Relaxed structures: InAs0.25P0.75/In0.5625Ga0.4375Sb on Al0.25Ga0.75Sb(110)

Each layer is strained to the substrate's lattice, and an alloy is one quasirandom cell.

Bulk InAs0.25P0.75, strained in its (110) plane (4 As, 16 In and 12 P atoms), relaxed in r2SCAN+rVV10:
32
Lattice="8.6592 0 0 0 12.246 0 0 0 8.2278" pbc="T T T"
In 4.375 0.012 1.026
As 2.171 4.632 1.02
P 6.487 4.625 1.019
In 4.38 6.136 1.022
In 8.608 6.127 1.029
As 2.173 10.73 1.023
P 6.486 10.722 1.022
In 8.614 12.22 0.989
P 4.354 1.563 3.092
As 8.64 1.571 3.09
In 2.212 3.044 3.124
In 6.453 3.099 3.088
P 4.352 7.662 3.095
P 8.636 7.663 3.095
In 2.164 9.087 3.086
In 6.493 9.171 3.092
In 4.381 0.004 5.145
In 4.337 6.097 5.149
In 8.652 6.089 5.143
As 2.173 10.73 5.148
P 6.486 10.723 5.148
P 2.172 4.624 5.153
P 6.488 4.628 5.152
In 8.608 12.212 5.18
P 4.351 1.566 7.193
P 8.637 1.564 7.193
In 2.165 3.006 7.162
In 6.493 3.06 7.196
P 4.351 7.665 7.19
P 8.636 7.663 7.19
In 2.17 9.079 7.199
In 6.487 9.162 7.193

Bulk In0.5625Ga0.4375Sb, strained in its (110) plane (7 Ga, 9 In and 16 Sb atoms), relaxed in r2SCAN+rVV10:
32
Lattice="8.6592 0 0 0 12.246 0 0 0 9.2055" pbc="T T T"
Sb 2.263 4.56 1.04
Sb 6.473 10.592 1.044
In 4.365 0.098 1.124
In 8.61 0.09 1.112
Ga 4.37 6.089 1.117
In 8.621 6.107 1.109
Sb 6.395 4.45 1.151
Sb 2.17 10.71 1.157
Sb 8.558 1.608 3.449
In 2.214 3.132 3.465
Ga 6.434 3.106 3.469
Sb 4.335 7.395 3.452
Sb 0.004 7.601 3.454
In 2.238 9.194 3.476
In 6.428 9.199 3.472
Sb 4.424 1.466 3.556
Ga 4.372 0.069 5.795
In 8.621 0.09 5.787
Sb 6.414 4.481 5.751
Ga 4.374 6.094 5.787
In 8.624 6.121 5.784
Sb 2.263 10.796 5.754
Sb 2.252 4.591 5.859
Sb 6.397 10.677 5.865
Sb 4.333 1.574 7.964
Ga 2.221 3.119 8.035
Ga 6.445 3.116 8.037
Sb 8.562 7.714 8.041
In 2.228 9.202 8.036
Ga 6.426 9.18 8.038
Sb 0.003 1.715 8.052
Sb 4.426 7.509 8.054

A superlattice of the two layers (8 As, 14 Ga, 50 In, 24 P and 32 Sb atoms), relaxed in r2SCAN:
128
Lattice="8.6592 0 0 0 12.246 0 0 0 34.8665" pbc="T T T"
P 6.476 4.513 0.941
As 2.176 4.546 0.96
In 4.386 6.026 1.011
In 8.594 6.003 1.047
P 6.466 10.63 0.979
In 8.594 12.123 1.007
As 2.177 10.701 1.052
In 4.382 12.17 1.076
In 6.454 2.996 3.039
In 2.158 8.969 3.042
In 6.493 9.05 3.043
P 4.356 1.484 3.11
As 8.63 1.473 3.1
In 2.204 2.938 3.068
P 8.633 7.548 3.097
P 4.349 7.557 3.074
P 2.168 4.522 5.105
P 6.486 4.533 5.108
In 4.332 5.998 5.139
In 8.651 5.988 5.146
As 2.169 10.618 5.113
P 6.482 10.616 5.102
In 4.376 12.143 5.141
In 8.606 12.106 5.181
In 2.163 2.91 7.124
P 4.347 1.467 7.179
P 8.635 1.465 7.186
In 6.489 2.962 7.159
P 4.348 7.56 7.188
P 8.635 7.566 7.182
In 2.169 8.984 7.18
In 6.483 9.06 7.157
As 2.167 4.53 9.217
P 6.485 4.522 9.222
In 8.604 6.028 9.243
As 2.172 10.634 9.234
P 6.483 10.626 9.214
In 8.611 12.126 9.216
In 4.374 12.162 9.238
In 4.377 6.036 9.261
P 4.355 1.459 11.306
As 8.638 1.457 11.332
In 2.21 2.934 11.317
In 6.453 2.996 11.295
P 4.352 7.568 11.343
P 8.633 7.575 11.298
In 2.164 8.992 11.298
In 6.491 9.08 11.285
P 2.17 4.548 13.322
P 6.489 4.554 13.345
In 8.657 5.99 13.332
In 4.331 5.998 13.407
As 2.182 10.612 13.381
P 6.478 10.614 13.356
In 4.376 12.136 13.357
In 8.613 12.09 13.43
P 4.338 1.536 15.333
In 2.17 2.954 15.328
P 8.651 1.54 15.368
In 6.489 2.968 15.362
P 8.648 7.579 15.354
In 2.183 8.958 15.433
In 6.478 8.992 15.353
P 4.345 7.51 15.515
In 4.349 0.174 17.482
In 8.635 0.179 17.516
Ga 4.351 6.204 17.515
In 8.632 6.224 17.512
Sb 2.254 4.638 17.58
Sb 2.168 10.734 17.594
Sb 6.488 10.684 17.578
Sb 6.399 4.571 17.692
Sb 8.563 1.702 19.869
Sb 4.331 7.489 19.889
Sb 0.009 7.721 19.876
Sb 4.417 1.535 19.962
In 2.22 3.225 19.997
Ga 6.425 3.196 19.969
In 2.252 9.314 19.973
In 6.419 9.303 20.002
Ga 4.375 0.181 22.24
In 8.62 0.192 22.215
Sb 6.418 4.57 22.242
Ga 4.378 6.189 22.226
In 8.622 6.228 22.206
Sb 2.267 10.905 22.247
Sb 2.251 4.697 22.368
Sb 6.395 10.787 22.377
Sb 4.337 1.679 24.427
Sb 0.005 1.801 24.5
Ga 2.217 3.216 24.539
Ga 6.455 3.213 24.531
Sb 4.43 7.61 24.496
Sb 8.56 7.806 24.49
In 2.227 9.294 24.518
Ga 6.429 9.282 24.546
Sb 2.268 4.662 26.743
In 4.365 0.198 26.797
In 8.611 0.175 26.765
Sb 6.402 4.559 26.84
Ga 4.375 6.19 26.758
In 8.628 6.216 26.781
Sb 6.469 10.682 26.767
Sb 2.175 10.801 26.844
Sb 8.564 1.723 29.083
Sb 4.339 7.484 29.093
Sb 0.013 7.696 29.142
Sb 4.425 1.575 29.231
In 2.217 3.247 29.181
Ga 6.438 3.212 29.159
In 2.25 9.294 29.173
In 6.432 9.289 29.207
In 8.615 0.216 31.412
Ga 4.386 6.175 31.409
Sb 2.263 10.925 31.432
Ga 4.387 0.194 31.484
Sb 6.425 4.548 31.469
In 8.62 6.225 31.481
Sb 2.25 4.673 31.601
Sb 6.41 10.789 31.59
Sb 4.445 7.675 33.598
Sb 4.346 1.638 33.701
Sb 8.647 1.732 33.745
In 2.21 9.316 33.708
Ga 2.197 3.178 33.791
Ga 6.464 3.219 33.803
Sb 8.547 7.804 33.76
Ga 6.445 9.363 33.837
